Relaxed point defects in InGa3O3N2 (P63/mmc)

Each is one defect in a periodic cell, named by the atoms that it adds and removes. Nearby atoms may have rearranged, and its site needn't be the most stable one. Unless it was free, the lattice is the bulk crystal's, which may come from another functional.

Ga in place of one N atom (Ga43In14N27O42, charge -1, atomic moments summing to 0.7 μB), loosely relaxed in r2SCAN:
126
Lattice="-6.5707 -5.6904 0 -8.2133 2.8452 0 -1.6427 2.8452 -22.2127" pbc="T T T"
In -8.158 -2.826 -21.988
O -7.991 4.633 -21.269
O -11.432 -0.93 -21.161
O -8.176 -0.73 -21.229
O -3.39 1.842 -21.155
O -13.134 1.875 -21.168
O -9.842 1.942 -21.165
O -6.538 1.904 -21.178
Ga -7.954 4.568 -19.312
Ga -11.384 -0.946 -19.183
Ga -8.2 -0.651 -19.249
Ga -3.556 1.726 -19.15
Ga -13.208 1.787 -19.195
Ga -6.566 1.892 -19.218
Ga -9.905 1.992 -19.19
Ga -8.204 -2.855 -18.916
N -13.033 -0.072 -18.702
N -9.868 0.133 -18.69
N -6.496 0.067 -18.68
N -11.619 2.735 -18.675
N -8.188 2.747 -18.697
N -5.022 2.87 -18.67
Ga -13.161 -0.04 -16.656
Ga -8.243 2.846 -16.652
O -11.487 -0.952 -16.582
O -4.986 -1.003 -16.575
O -14.829 -0.947 -16.594
Ga -9.864 0.027 -16.647
Ga -6.59 -0.006 -16.634
O -9.891 1.927 -16.582
Ga -11.564 2.797 -16.623
Ga -4.981 2.849 -16.614
Ga -8.304 -2.866 -16.459
O -8.235 -0.937 -16.542
O -3.397 1.836 -16.471
O -6.608 1.892 -16.526
N -13.174 -0.031 -14.562
N -9.881 0.004 -14.555
N -8.254 2.845 -14.555
N -8.259 -2.863 -14.485
N -6.596 -0.012 -14.542
N -3.33 -0.039 -14.534
N -4.972 2.854 -14.525
Ga -6.609 1.894 -14.151
Ga -14.805 -0.966 -14.11
Ga -4.967 -0.98 -14.137
Ga -11.519 -0.945 -14.133
Ga -8.243 -0.938 -14.123
Ga -9.886 1.897 -14.132
Ga -3.353 1.864 -14.128
O -8.237 -0.95 -12.153
O -4.952 -0.964 -12.156
O -11.514 -0.942 -12.154
O -6.602 1.894 -12.16
O -3.313 1.882 -12.154
O -14.798 -0.957 -12.144
O -9.87 1.895 -12.15
In -8.235 -2.853 -11.111
In -13.157 -0.004 -11.092
In -9.873 -0.001 -11.094
In -6.588 -0.004 -11.108
In -3.305 -0.008 -11.103
In -8.231 2.839 -11.08
In -4.949 2.842 -11.117
O -13.146 -1.899 -10.011
O -9.872 -1.905 -10.019
O -6.591 -1.9 -10.017
O -11.513 0.947 -10.01
O -8.225 0.937 -10.008
O -4.947 0.946 -10.018
O -1.663 0.949 -10.011
Ga -13.136 -1.895 -8.053
Ga -9.852 -1.895 -8.071
Ga -6.569 -1.89 -8.071
Ga -11.499 0.952 -8.061
Ga -4.926 0.951 -8.069
Ga -1.64 0.952 -8.051
Ga -8.21 0.951 -8.048
N -11.486 -2.843 -7.614
N -8.207 -2.829 -7.615
N -13.142 0.011 -7.617
N -9.858 0 -7.619
N -6.559 0.001 -7.614
N -3.287 0.004 -7.618
N -8.206 2.852 -7.632
Ga -11.489 -2.833 -5.569
Ga -8.199 -2.846 -5.568
Ga -4.913 -2.841 -5.57
O -13.129 -1.89 -5.608
Ga -9.837 0.01 -5.57
Ga -6.562 0.016 -5.568
Ga -3.262 0.01 -5.573
O -11.484 0.954 -5.564
O -8.201 0.96 -5.624
O -1.622 0.956 -5.623
Ga -8.198 2.853 -5.568
O -9.84 -1.89 -5.539
O -6.557 -1.886 -5.53
O -4.911 0.957 -5.548
N -8.196 -2.855 -3.52
N -11.488 -2.827 -3.52
N -4.904 -2.846 -3.526
N -9.819 0.016 -3.528
N -6.563 0.027 -3.524
N -3.243 0.009 -3.536
N -8.192 2.857 -3.54
Ga -9.834 -1.887 -3.108
Ga -6.554 -1.886 -3.119
Ga -3.258 -1.892 -3.1
Ga -4.895 0.953 -3.113
Ga -8.179 -4.746 -3.03
Ga -13.134 -1.895 -3.042
Ga -8.197 0.976 -3.033
O -6.545 -1.858 -1.177
O -4.839 0.936 -1.178
O -8.135 -4.755 -1.081
O -13.141 -1.911 -1.097
O -9.818 -1.87 -1.141
O -3.257 -1.898 -1.15
O -8.202 1.011 -1.086
In -11.435 -2.843 -0.098
In -8.183 -2.808 -0.073
In -4.883 -2.823 -0.093
In -6.531 -0.01 -0.117
In -9.837 0.013 -0.033
In -3.253 0.017 -0.049

In in place of one O atom (Ga42In15N28O41, charge +1), relaxed in r2SCAN:
126
Lattice="-6.5707 -5.6904 0 -8.2133 2.8452 0 -1.6427 2.8452 -22.2127" pbc="T T T"
In -13.096 0.005 -22.178
In -11.458 2.845 -22.186
In -8.212 -2.797 -22.135
O -6.576 1.84 -21.09
O -13.127 1.9 -21.085
O -3.314 1.893 -21.076
O -8.169 4.743 -21.1
O -11.62 -1.098 -20.99
In -9.469 -0.26 -20.969
O -9.808 2.117 -20.986
Ga -8.196 4.72 -19.163
Ga -13.123 1.884 -19.147
Ga -6.557 1.876 -19.149
Ga -3.297 1.876 -19.139
Ga -11.582 -1.007 -19.031
Ga -9.844 1.995 -19.05
N -9.849 -0.008 -18.859
Ga -8.129 -1.029 -18.793
N -8.204 -2.934 -18.606
N -13.173 0.005 -18.628
N -6.526 -0.006 -18.619
N -11.52 2.846 -18.622
N -8.16 2.848 -18.622
N -4.928 2.794 -18.617
O -11.433 -0.931 -16.722
O -8.252 -0.947 -16.732
O -9.842 1.82 -16.708
Ga -8.206 -2.905 -16.561
Ga -13.131 -0.011 -16.601
Ga -6.538 0.003 -16.571
Ga -11.492 2.814 -16.601
Ga -8.192 2.821 -16.604
Ga -4.909 2.828 -16.599
O -14.765 -0.973 -16.521
O -4.921 -0.968 -16.539
O -6.552 1.883 -16.528
O -3.279 1.865 -16.526
Ga -9.853 -0.01 -16.407
N -13.099 -0.035 -14.56
N -6.573 -0.032 -14.554
N -11.467 2.814 -14.557
N -8.227 2.811 -14.559
N -4.919 2.85 -14.558
N -8.198 -2.836 -14.545
N -9.837 -0.022 -14.475
Ga -14.759 -0.97 -14.147
Ga -4.905 -0.974 -14.133
Ga -6.565 1.886 -14.139
Ga -3.277 1.881 -14.141
Ga -11.493 -0.974 -14.049
Ga -8.183 -0.966 -14.041
Ga -9.844 1.896 -14.05
O -14.759 -0.964 -12.186
O -4.918 -0.959 -12.174
O -6.557 1.887 -12.176
O -3.284 1.88 -12.183
O -11.477 -0.954 -12.131
O -8.204 -0.942 -12.132
O -9.843 1.883 -12.131
In -8.2 -2.865 -11.14
In -13.128 -0.008 -11.089
In -6.55 0.002 -11.084
In -3.285 -0.009 -11.091
In -8.187 2.839 -11.088
In -4.921 2.827 -11.09
In -9.843 0.002 -11.039
O -9.835 -1.922 -10.053
O -6.567 -1.91 -10.057
O -1.63 0.949 -10.057
O -13.126 -1.902 -10.015
O -11.498 0.948 -10.008
O -8.189 0.95 -10.01
O -4.914 0.942 -10.014
Ga -9.856 -1.898 -8.132
Ga -6.554 -1.89 -8.134
Ga -1.632 0.942 -8.133
Ga -13.138 -1.889 -8.047
Ga -8.205 0.945 -8.043
Ga -4.911 0.946 -8.043
Ga -11.491 0.95 -8.04
N -8.202 -2.84 -7.694
N -9.847 -0.029 -7.651
N -11.47 -2.83 -7.643
N -13.157 0.021 -7.64
N -6.557 -0.022 -7.643
N -3.245 0.018 -7.641
N -8.226 2.862 -7.643
Ga -8.203 -2.84 -5.744
O -13.127 -1.897 -5.683
O -4.921 0.945 -5.682
O -11.485 0.952 -5.693
O -8.204 0.96 -5.696
Ga -11.496 -2.857 -5.608
Ga -4.902 -2.856 -5.604
Ga -9.838 0.024 -5.607
Ga -6.571 0.016 -5.603
Ga -3.289 0 -5.599
Ga -8.195 2.853 -5.602
O -9.8 -1.911 -5.47
O -6.601 -1.922 -5.466
O -1.639 1.009 -5.468
N -11.534 -2.86 -3.593
N -4.861 -2.877 -3.585
N -3.334 -0.027 -3.577
N -9.842 0.075 -3.584
N -6.561 0.057 -3.586
N -8.175 2.826 -3.587
N -8.209 -2.83 -3.324
Ga -9.964 -1.817 -3.247
Ga -6.445 -1.833 -3.232
Ga -1.647 0.83 -3.204
Ga -13.144 -1.91 -3.058
Ga -4.928 0.961 -3.051
Ga -3.276 -1.897 -3.024
Ga -8.196 0.961 -3.034
O -10.149 -1.711 -1.254
O -6.25 -1.707 -1.27
In -8.247 -2.777 -1.202
O -1.652 0.635 -1.25
O -13.155 -1.912 -1.11
O -3.272 -1.918 -1.08
O -8.176 0.959 -1.085
O -4.892 0.991 -1.101
In -4.92 -2.874 -0.032
In -6.547 0.009 0.002
In -3.288 -0.024 -0.017

In in place of one O atom (Ga42In15N28O41, charge +3), loosely relaxed in r2SCAN:
126
Lattice="-6.5707 -5.6904 0 -8.2133 2.8452 0 -1.6427 2.8452 -22.2127" pbc="T T T"
In -13.127 0.004 -22.155
In -11.483 2.823 -22.154
In -8.195 2.848 -22.187
In -4.925 2.846 -22.188
O -11.458 -0.965 -21.082
O -13.18 1.913 -21.106
O -9.821 1.872 -21.086
O -6.571 1.861 -21.109
O -3.256 1.914 -21.111
O -8.237 4.769 -21.121
In -9.358 -0.281 -20.868
Ga -13.126 1.892 -19.133
Ga -6.56 1.887 -19.135
Ga -3.284 1.895 -19.135
Ga -8.202 4.737 -19.149
Ga -11.565 -0.992 -19.02
Ga -9.846 1.976 -19.02
N -9.819 -0.025 -18.822
N -13.161 0.005 -18.676
N -4.924 2.811 -18.674
N -11.509 2.854 -18.683
N -8.177 2.856 -18.678
N -8.201 -2.896 -18.637
Ga -8.109 -1.014 -18.639
N -6.53 0.004 -18.635
O -11.433 -0.923 -16.762
O -9.84 1.825 -16.767
O -8.231 -0.942 -16.685
O -14.764 -0.968 -16.596
O -4.906 -0.964 -16.626
Ga -13.129 -0.007 -16.6
O -6.548 1.9 -16.616
O -3.276 1.873 -16.616
Ga -11.487 2.824 -16.605
Ga -8.191 2.827 -16.606
Ga -4.904 2.84 -16.606
Ga -8.202 -2.916 -16.528
Ga -6.503 0.025 -16.534
Ga -9.861 0.001 -16.389
N -13.103 -0.024 -14.579
N -6.553 -0.018 -14.555
N -11.465 2.822 -14.581
N -8.219 2.815 -14.581
N -4.913 2.854 -14.582
N -8.197 -2.844 -14.546
N -9.839 -0.01 -14.48
Ga -14.754 -0.969 -14.125
Ga -4.893 -0.969 -14.102
Ga -6.557 1.898 -14.114
Ga -3.279 1.883 -14.114
Ga -11.495 -0.969 -14.043
Ga -8.177 -0.96 -14.048
Ga -9.84 1.908 -14.039
O -14.758 -0.964 -12.185
O -4.912 -0.958 -12.168
O -6.558 1.893 -12.174
O -3.289 1.879 -12.178
O -11.485 -0.957 -12.138
O -8.2 -0.942 -12.145
O -9.847 1.891 -12.135
In -8.202 -2.861 -11.139
In -13.129 -0.009 -11.083
In -9.846 0.002 -11.052
In -6.553 0.004 -11.084
In -3.287 -0.009 -11.075
In -8.19 2.839 -11.083
In -4.924 2.829 -11.079
O -9.84 -1.915 -10.052
O -6.566 -1.907 -10.056
O -1.631 0.95 -10.055
O -13.133 -1.902 -10.011
O -11.496 0.944 -10.005
O -8.196 0.947 -10.009
O -4.921 0.942 -10.008
Ga -13.145 -1.891 -8.057
Ga -9.869 -1.898 -8.141
Ga -6.553 -1.89 -8.145
Ga -8.21 0.94 -8.054
Ga -1.635 0.931 -8.142
Ga -11.496 0.946 -8.046
Ga -4.919 0.946 -8.043
N -8.208 -2.844 -7.711
N -11.481 -2.827 -7.626
N -13.163 0.016 -7.623
N -9.851 -0.031 -7.633
N -6.566 -0.026 -7.627
N -3.25 0.015 -7.629
N -8.228 2.856 -7.624
Ga -8.209 -2.842 -5.799
O -4.93 0.947 -5.652
Ga -11.504 -2.858 -5.606
Ga -4.91 -2.855 -5.604
O -13.135 -1.897 -5.608
Ga -9.847 0.017 -5.615
Ga -6.575 0.014 -5.607
Ga -3.298 0 -5.608
O -11.493 0.951 -5.643
O -8.211 0.958 -5.628
Ga -8.197 2.848 -5.603
O -9.798 -1.928 -5.437
O -6.62 -1.933 -5.43
O -1.639 1.017 -5.43
N -11.536 -2.858 -3.551
N -6.555 0.046 -3.562
N -3.336 -0.019 -3.561
N -9.854 0.051 -3.566
N -4.875 -2.865 -3.544
N -8.188 2.818 -3.538
N -8.216 -2.835 -3.295
Ga -9.95 -1.838 -3.277
Ga -6.477 -1.845 -3.276
Ga -1.657 0.85 -3.273
Ga -13.151 -1.905 -3.083
Ga -3.273 -1.889 -3.056
Ga -8.204 0.933 -3.079
Ga -4.931 0.96 -3.049
O -8.237 -4.919 -1.199
In -8.231 -2.825 -1.196
O -10.023 -1.806 -1.155
O -6.415 -1.781 -1.201
O -13.183 -1.884 -1.066
O -3.244 -1.887 -1.083
O -8.204 0.884 -1.092
O -4.908 0.98 -1.064
In -4.887 -2.817 -0.09
In -8.225 2.784 -0.099

In in place of one O atom (Ga42In15N28O41, charge +5), loosely relaxed in r2SCAN:
126
Lattice="-6.5707 -5.6904 0 -8.2133 2.8452 0 -1.6427 2.8452 -22.2127" pbc="T T T"
In -13.061 0.032 -22.156
In -11.417 2.885 -22.154
In -8.128 2.859 -22.172
In -6.4 0.076 -21.924
O -8.287 4.823 -21.27
O -9.77 1.737 -21.222
O -12.918 1.857 -21.089
O -6.47 2.104 -21.143
O -11.521 -1.021 -20.997
O -3.391 1.878 -21.028
In -9.548 -1.72 -20.49
N -6.622 -0.004 -19.471
Ga -9.853 1.819 -19.289
Ga -8.327 4.752 -19.304
Ga -13.154 1.872 -19.182
Ga -6.608 1.94 -19.223
N -8.324 -2.758 -18.957
Ga -11.701 -0.954 -19.002
Ga -3.375 1.732 -19.012
N -9.853 -0.092 -18.763
N -8.281 2.856 -18.784
N -13.301 0.003 -18.705
N -11.484 2.716 -18.678
N -4.971 2.816 -18.662
Ga -8.02 -0.853 -18.644
O -6.658 1.733 -16.861
O -11.592 -0.931 -16.755
O -5.116 -0.866 -16.848
O -3.269 1.886 -16.78
O -14.936 -0.947 -16.743
O -8.111 -0.947 -16.742
Ga -13.284 0.027 -16.668
Ga -11.541 2.783 -16.659
Ga -8.273 2.819 -16.732
Ga -4.998 2.802 -16.659
Ga -9.932 -0.033 -16.593
O -9.884 1.826 -16.635
Ga -8.275 -2.877 -16.416
Ga -6.565 0.035 -16.187
N -13.201 0.011 -14.652
N -8.227 2.84 -14.659
N -4.99 2.812 -14.662
N -9.884 -0.056 -14.613
N -3.349 -0.027 -14.646
N -8.277 -2.846 -14.501
N -6.614 -0.011 -14.345
Ga -11.556 -0.964 -14.152
Ga -9.878 1.886 -14.185
Ga -14.81 -0.969 -14.115
Ga -3.362 1.859 -14.092
Ga -8.296 -0.966 -13.985
Ga -4.922 -0.988 -14.028
Ga -6.622 1.947 -14.042
O -11.526 -0.961 -12.22
O -14.784 -0.946 -12.196
O -9.881 1.89 -12.229
O -6.572 1.914 -12.152
O -3.331 1.875 -12.184
O -4.919 -0.967 -12.14
O -8.246 -0.944 -12.112
In -8.228 -2.848 -11.12
In -13.132 -0.012 -11.08
In -9.904 0.017 -11.101
In -6.564 0.009 -11.071
In -3.305 -0.021 -11.07
In -8.23 2.838 -11.133
In -4.932 2.839 -11.074
O -8.228 0.943 -10.052
O -1.651 0.945 -10.105
O -13.145 -1.894 -10.045
O -9.875 -1.89 -10.044
O -6.568 -1.899 -10.049
O -11.497 0.941 -9.972
O -4.932 0.951 -9.976
Ga -1.646 0.941 -8.217
Ga -13.1 -1.86 -8.134
Ga -9.861 -1.877 -8.126
Ga -6.525 -1.877 -8.135
Ga -8.189 0.912 -8.139
Ga -11.468 0.961 -7.97
Ga -4.903 0.968 -7.991
N -8.191 -2.856 -7.771
N -8.202 2.855 -7.78
N -11.485 -2.789 -7.575
N -13.148 0.005 -7.588
N -9.794 -0.014 -7.575
N -6.568 -0.006 -7.579
N -3.212 0.049 -7.59
Ga -8.161 -2.838 -5.885
Ga -8.167 2.881 -5.9
O -11.468 0.974 -5.676
Ga -4.913 -2.837 -5.553
Ga -9.809 0.015 -5.56
Ga -6.542 0.011 -5.553
O -4.878 0.949 -5.628
Ga -11.477 -2.835 -5.55
Ga -3.236 0.016 -5.547
O -9.71 -1.964 -5.414
O -13.208 -1.925 -5.429
O -6.631 -1.937 -5.422
O -8.172 1.105 -5.406
O -1.474 1.03 -5.332
N -4.815 -2.796 -3.55
N -9.831 0.028 -3.57
N -11.473 -2.824 -3.546
N -6.484 0.018 -3.537
N -3.215 0.037 -3.485
Ga -8.119 -4.697 -3.284
Ga -8.163 0.907 -3.175
Ga -9.855 -1.861 -3.148
Ga -6.422 -1.862 -3.093
Ga -13.045 -1.811 -3.06
Ga -4.879 0.994 -3.067
N -8.137 -2.809 -2.974
Ga -3.209 -1.874 -3.008
N -8.154 2.86 -2.937
O -10.02 -1.758 -1.161
O -8.142 0.647 -1.16
O -3.173 -1.842 -1.067
O -4.867 1.054 -1.124
O -6.205 -1.846 -1.037
O -12.949 -1.657 -1.006
In -8.153 -2.532 -0.778
In -7.947 2.685 -0.751
O -7.876 -4.547 -0.369
In -3.277 0.041 -0.148

In in place of one O atom (Ga42In15N28O41, charge -1), loosely relaxed in r2SCAN:
126
Lattice="-6.5707 -5.6904 0 -8.2133 2.8452 0 -1.6427 2.8452 -22.2127" pbc="T T T"
O -8.214 -1.023 -21.41
O -9.888 1.976 -21.367
O -6.532 1.963 -21.345
O -11.527 -0.964 -21.215
O -13.098 1.897 -21.228
O -3.286 1.903 -21.245
O -8.233 4.74 -21.215
Ga -8.197 -1.062 -19.537
Ga -9.936 1.98 -19.472
Ga -6.496 1.97 -19.43
Ga -3.286 1.907 -19.251
Ga -11.476 -0.895 -19.201
N -9.792 0.048 -19.212
N -6.632 0.044 -19.189
Ga -13.178 1.923 -19.218
Ga -8.217 4.697 -19.18
N -8.222 2.747 -18.97
N -8.217 -2.84 -18.843
N -13.161 0.011 -18.789
N -11.506 2.851 -18.811
N -4.914 2.868 -18.805
In -8.285 0.788 -17.617
Ga -8.258 -2.589 -16.714
O -14.847 -0.908 -16.738
O -11.583 -0.929 -16.732
O -4.835 -0.919 -16.703
Ga -13.184 0.031 -16.695
O -3.289 1.872 -16.656
Ga -4.924 2.847 -16.718
Ga -11.446 2.868 -16.71
O -6.624 2.12 -16.552
O -9.768 2.129 -16.482
Ga -9.762 -0.68 -16.189
Ga -6.688 -0.622 -16.235
Ga -8.185 3.061 -16.187
N -13.152 -0.009 -14.541
N -3.294 -0.008 -14.481
N -4.899 2.848 -14.514
N -8.2 -2.86 -14.349
N -9.866 -0.061 -14.326
N -6.565 -0.059 -14.344
N -8.189 2.875 -14.274
Ga -9.879 1.885 -14.11
Ga -6.51 1.872 -14.093
Ga -3.272 1.885 -14.086
Ga -11.565 -0.986 -13.987
Ga -4.866 -0.977 -14.001
Ga -8.208 -1.006 -13.865
Ga -14.778 -0.883 -13.947
O -11.537 -0.959 -12.052
O -4.92 -1.001 -12.056
O -9.864 1.862 -12.104
O -6.531 1.857 -12.098
O -3.295 1.886 -12.084
O -8.206 -0.956 -11.98
O -14.747 -0.923 -12.019
In -3.272 -0.015 -11.062
In -8.201 2.816 -11.103
In -8.223 -2.874 -11.004
In -9.87 -0.004 -11.013
In -6.547 -0.009 -10.996
In -4.926 2.822 -11.023
In -13.137 -0.015 -10.928
O -1.625 0.911 -9.974
O -8.21 0.957 -9.965
O -13.148 -1.949 -9.947
O -9.87 -1.906 -9.949
O -6.583 -1.902 -9.927
O -4.903 0.924 -9.947
O -11.485 0.954 -9.937
Ga -13.148 -1.912 -8.01
Ga -9.858 -1.905 -8.01
Ga -6.58 -1.9 -7.994
Ga -11.496 0.946 -8
Ga -4.925 0.942 -8.008
Ga -1.642 0.935 -8.037
Ga -8.215 0.951 -8.034
N -11.5 -2.85 -7.588
N -8.218 -2.86 -7.595
N -13.14 -0.006 -7.601
N -9.848 -0.002 -7.59
N -6.576 0.005 -7.59
N -3.281 -0.002 -7.583
N -8.219 2.839 -7.579
Ga -8.212 -2.85 -5.562
Ga -11.498 -2.845 -5.566
Ga -4.933 -2.847 -5.562
O -13.142 -1.894 -5.579
O -9.85 -1.898 -5.579
O -6.573 -1.9 -5.599
Ga -9.855 -0.004 -5.564
Ga -6.569 -0.005 -5.561
Ga -3.282 0 -5.562
O -11.5 0.944 -5.575
O -4.928 0.944 -5.574
O -1.641 0.948 -5.552
Ga -8.212 2.848 -5.561
O -8.213 0.947 -5.535
N -11.497 -2.842 -3.558
N -8.211 -2.836 -3.541
N -4.936 -2.843 -3.543
N -9.866 -0.005 -3.538
N -6.565 -0.009 -3.537
N -3.287 0 -3.542
N -8.207 2.855 -3.535
Ga -8.217 -4.736 -3.116
Ga -13.131 -1.894 -3.1
Ga -9.86 -1.905 -3.099
Ga -6.574 -1.903 -3.071
Ga -3.296 -1.899 -3.115
Ga -8.216 0.947 -3.145
Ga -4.929 0.954 -3.112
O -8.221 -4.727 -1.189
O -13.103 -1.896 -1.171
O -9.873 -1.915 -1.168
O -3.301 -1.885 -1.184
O -8.219 0.947 -1.214
O -4.926 0.99 -1.186
O -6.569 -1.902 -1.142
In -9.889 0.019 -0.154
In -8.205 2.803 -0.168
In -6.559 0.03 -0.13
In -3.26 0.035 -0.129
In -11.506 -2.843 -0.037
In -8.242 -2.836 -0.045
In -4.905 -2.842 -0.046

In in place of one O atom (Ga42In15N28O41, charge +2, atomic moments summing to 0.8 μB), loosely relaxed in r2SCAN:
126
Lattice="-6.5707 -5.6904 0 -8.2133 2.8452 0 -1.6427 2.8452 -22.2127" pbc="T T T"
In -13.111 0.003 -22.164
In -11.47 2.826 -22.168
In -8.191 2.849 -22.198
In -4.927 2.833 -22.206
O -13.153 1.905 -21.093
O -6.571 1.856 -21.096
O -3.279 1.901 -21.091
O -8.209 4.757 -21.109
O -11.551 -1.037 -21.015
O -9.81 1.993 -21.015
In -9.432 -0.257 -20.911
Ga -8.201 4.731 -19.151
Ga -13.123 1.89 -19.132
Ga -6.558 1.885 -19.135
Ga -3.292 1.887 -19.131
Ga -11.583 -1.001 -19.008
Ga -9.844 1.994 -19.018
N -9.842 -0.014 -18.806
Ga -8.111 -1.021 -18.716
N -8.205 -2.915 -18.616
N -13.175 0.009 -18.644
N -6.524 0.004 -18.622
N -4.925 2.8 -18.637
N -11.515 2.854 -18.644
N -8.166 2.856 -18.641
O -11.448 -0.932 -16.739
O -8.231 -0.948 -16.708
O -9.841 1.837 -16.729
O -14.768 -0.967 -16.552
O -4.914 -0.962 -16.58
Ga -13.136 -0.005 -16.591
O -6.552 1.892 -16.567
O -3.276 1.873 -16.56
Ga -11.492 2.825 -16.593
Ga -8.19 2.829 -16.595
Ga -4.908 2.83 -16.593
Ga -8.204 -2.906 -16.54
Ga -6.52 0.016 -16.547
Ga -9.86 -0.003 -16.442
N -13.104 -0.026 -14.565
N -6.564 -0.023 -14.552
N -11.469 2.819 -14.563
N -8.224 2.815 -14.564
N -4.917 2.854 -14.566
N -8.198 -2.839 -14.541
N -9.84 -0.015 -14.508
Ga -14.758 -0.968 -14.132
Ga -11.491 -0.966 -14.054
Ga -8.186 -0.959 -14.055
Ga -4.902 -0.969 -14.111
Ga -9.843 1.897 -14.052
Ga -6.561 1.894 -14.122
Ga -3.278 1.883 -14.126
O -14.758 -0.963 -12.182
O -4.916 -0.957 -12.167
O -6.558 1.892 -12.172
O -3.286 1.881 -12.179
O -11.48 -0.953 -12.141
O -8.205 -0.939 -12.146
O -9.845 1.885 -12.139
In -8.201 -2.859 -11.145
In -13.127 -0.008 -11.086
In -6.554 0.003 -11.086
In -3.284 -0.008 -11.085
In -8.19 2.839 -11.088
In -4.922 2.832 -11.087
In -9.845 0.003 -11.047
O -9.836 -1.917 -10.052
O -6.568 -1.907 -10.056
O -1.63 0.953 -10.056
O -13.129 -1.901 -10.016
O -11.496 0.947 -10.01
O -8.194 0.949 -10.011
O -4.917 0.943 -10.015
Ga -13.141 -1.89 -8.055
Ga -9.862 -1.898 -8.138
Ga -6.554 -1.89 -8.141
Ga -8.207 0.943 -8.05
Ga -1.634 0.939 -8.14
Ga -11.493 0.948 -8.045
Ga -4.913 0.947 -8.05
N -8.204 -2.841 -7.695
N -11.474 -2.829 -7.637
N -13.161 0.018 -7.636
N -9.848 -0.032 -7.645
N -6.56 -0.024 -7.638
N -3.246 0.018 -7.638
N -8.228 2.86 -7.637
Ga -8.204 -2.841 -5.766
O -13.13 -1.9 -5.655
O -4.925 0.947 -5.667
O -11.488 0.951 -5.679
O -8.209 0.958 -5.671
Ga -11.5 -2.858 -5.61
Ga -4.903 -2.859 -5.612
Ga -9.843 0.019 -5.614
Ga -6.573 0.017 -5.611
Ga -3.295 -0.001 -5.61
Ga -8.194 2.848 -5.609
O -9.8 -1.92 -5.453
O -6.606 -1.927 -5.446
O -1.639 1.01 -5.447
N -11.534 -2.861 -3.573
N -4.864 -2.877 -3.573
N -3.338 -0.029 -3.576
N -9.848 0.06 -3.577
N -6.559 0.053 -3.581
N -8.176 2.818 -3.571
N -8.207 -2.838 -3.315
Ga -9.957 -1.831 -3.261
Ga -6.454 -1.838 -3.269
Ga -1.651 0.828 -3.253
Ga -13.146 -1.911 -3.071
Ga -8.2 0.945 -3.061
Ga -4.929 0.959 -3.055
Ga -3.275 -1.896 -3.041
In -8.219 -2.822 -1.206
O -10.065 -1.774 -1.202
O -6.329 -1.74 -1.246
O -1.663 0.687 -1.24
O -13.174 -1.893 -1.085
O -3.255 -1.906 -1.083
O -8.191 0.915 -1.091
O -4.899 0.984 -1.084
In -4.901 -2.838 -0.056
In -8.222 2.825 -0.025
